Relaxed point defects in InSn2S4 (Cmmm)

Each is one defect in a periodic cell, named by the atoms that it adds and removes. Nearby atoms may have rearranged, and its site needn't be the most stable one. Unless it was free, the lattice is the bulk crystal's, which may come from another functional.

One S vacancy (In8S31Sn16), relaxed in r2SCAN:
55
Lattice="8.0212 0 7.7286 0 -10.9213 -7.7286 16.0424 -21.8426 -15.4573" pbc="T T T"
Sn 18.068 -30.016 -17.375
Sn 14.036 -24.613 -17.395
S 16.062 -24.475 -15.48
S 20.048 -29.963 -15.443
Sn 22.117 -29.979 -13.525
S 21.879 -27.276 -13.525
S 18.249 -27.08 -13.525
Sn 18.107 -24.496 -13.525
S 14.521 -21.843 -13.525
Sn 10.034 -19.132 -13.525
In 20.054 -27.277 -11.599
S 20.098 -24.602 -11.553
S 16.062 -24.475 -11.571
S 16.062 -19.211 -11.571
S 12.027 -19.042 -11.607
In 15.863 -21.843 -11.342
S 17.832 -21.843 -9.692
Sn 10.047 -19.095 -9.675
Sn 14.036 -19.072 -9.655
S 10.218 -16.382 -9.661
S 13.862 -16.382 -9.661
Sn 6.015 -13.692 -9.655
Sn 10.047 -13.669 -9.647
S 12.077 -19.083 -7.769
S 4.056 -13.681 -7.769
S 16.017 -19.173 -7.749
In 12.033 -16.408 -7.723
S 12.027 -13.722 -7.715
S 7.996 -13.591 -7.749
In 7.973 -10.921 -7.7
Sn 14.052 -19.109 -5.796
S 13.857 -16.41 -5.796
Sn 6.031 -13.655 -5.796
Sn 14.095 -13.706 -5.796
Sn 10.034 -13.631 -5.796
S 6.162 -10.921 -5.796
S 9.808 -10.921 -5.796
Sn 2.064 -8.267 -5.796
S 12.027 -13.722 -3.878
In 7.973 -10.921 -3.893
In 4.011 -5.486 -3.87
S 7.996 -13.591 -3.844
S 7.996 -8.252 -3.844
S 4.056 -8.162 -3.824
S 6.061 -10.921 -2.02
Sn 10.047 -13.669 -1.946
S 9.811 -10.921 -1.901
Sn 6.015 -8.151 -1.938
S 2.197 -5.461 -1.932
S 5.841 -5.461 -1.932
S 14.083 -10.921 -1.845
In 7.842 -10.921 -0.251
S 8.041 -8.289 -0.022
In 4.011 -5.435 0.006
S 10.228 -5.684 1.932

One Sn vacancy (In8S32Sn15), relaxed in r2SCAN:
55
Lattice="8.0212 0 7.7286 0 -10.9213 -7.7286 16.0424 -21.8426 -15.4573" pbc="T T T"
Sn 18.048 -30.034 -17.498
Sn 14.037 -24.573 -17.374
S 20.056 -30.001 -15.501
In 20.018 -27.329 -15.455
S 16.026 -24.524 -15.475
Sn 22.133 -30.015 -13.525
S 18.208 -27.334 -13.525
S 21.844 -27.329 -13.525
Sn 18.023 -24.493 -13.525
S 17.844 -21.943 -13.525
S 14.203 -21.833 -13.525
Sn 10.026 -19.112 -13.525
S 19.989 -24.639 -11.636
S 16.026 -24.524 -11.576
In 16.056 -21.798 -11.624
S 15.923 -19.152 -11.557
In 11.997 -16.408 -11.595
S 12.035 -19.079 -11.55
S 17.868 -21.84 -9.68
Sn 14.037 -19.112 -9.661
S 13.836 -16.435 -9.683
Sn 10.026 -13.652 -9.661
S 14.238 -21.789 -9.638
S 10.206 -16.385 -9.642
S 12.151 -19.072 -7.765
S 16.039 -19.145 -7.772
In 16.077 -21.817 -7.727
In 12.018 -16.427 -7.698
S 12.048 -13.701 -7.746
S 8.085 -13.585 -7.686
S 13.871 -16.392 -5.796
S 10.23 -16.282 -5.796
Sn 10.051 -13.731 -5.796
Sn 14.037 -13.652 -5.796
S 6.23 -10.895 -5.796
S 9.866 -10.891 -5.796
Sn 5.941 -8.21 -5.796
S 8.085 -13.585 -3.907
In 8.056 -10.895 -3.866
In 3.997 -5.505 -3.895
S 12.048 -13.701 -3.847
S 4.13 -8.151 -3.828
S 8.018 -8.224 -3.821
S 6.217 -10.868 -1.955
S 2.185 -5.463 -1.951
Sn 14.037 -13.652 -1.948
S 9.847 -10.919 -1.913
Sn 6.016 -8.191 -1.932
S 5.815 -5.514 -1.91
Sn 2.005 -2.73 -1.932
Sn 10.026 -8.191 -1.824
In 8.035 -10.877 0.031
S 7.902 -8.231 -0.036
S 3.946 -2.797 0.043
Sn 6.016 -2.73 1.932

One In vacancy (In7S32Sn16), relaxed in r2SCAN:
55
Lattice="8.0212 0 7.7286 0 -10.9213 -7.7286 16.0424 -21.8426 -15.4573" pbc="T T T"
Sn 18.064 -30.015 -17.414
S 20.083 -30.012 -15.457
S 16.042 -24.744 -15.457
Sn 14.098 -24.41 -13.598
Sn 17.987 -24.41 -13.598
Sn 14.098 -19.275 -13.598
S 18.243 -27.375 -13.533
S 21.863 -27.231 -13.533
Sn 10.042 -19.094 -13.501
S 14.111 -21.843 -13.269
S 17.974 -21.843 -13.269
S 8.021 -19.142 -11.651
S 20.053 -24.654 -11.593
In 16.042 -21.843 -11.564
S 12.032 -19.031 -11.593
In 12.032 -16.382 -11.593
S 16.042 -19.142 -11.535
Sn 18.064 -24.592 -9.685
Sn 14.021 -19.094 -9.685
S 13.842 -16.454 -9.653
S 10.221 -16.31 -9.653
Sn 22.119 -24.41 -9.588
S 14.216 -21.843 -9.608
S 17.869 -21.843 -9.608
S 16.042 -19.153 -7.729
S 12.002 -19.09 -7.729
In 12.032 -16.382 -7.729
S 12.062 -13.674 -7.729
S 8.021 -13.611 -7.729
In 8.021 -10.921 -7.729
Sn 1.944 -8.353 -5.869
S 13.842 -16.454 -5.804
S 10.221 -16.31 -5.804
Sn 10.042 -13.67 -5.772
S 6.195 -10.921 -5.849
S 9.848 -10.921 -5.849
Sn 6 -8.172 -5.772
S 12.032 -13.732 -3.864
S 8.021 -13.622 -3.923
In 8.021 -10.921 -3.893
S 4.011 -8.11 -3.864
In 4.011 -5.461 -3.864
S 16.042 -13.622 -3.806
S 6.089 -10.921 -2.188
S 9.953 -10.921 -2.188
Sn 14.021 -13.67 -1.956
Sn 9.966 -13.489 -1.859
Sn 6.077 -8.353 -1.859
Sn 9.966 -8.353 -1.859
S 2.2 -5.533 -1.925
S 5.821 -5.388 -1.925
S 8.021 -8.02 0
In 4.011 -5.461 0
S 3.981 -2.752 0
Sn 6 -2.749 1.956
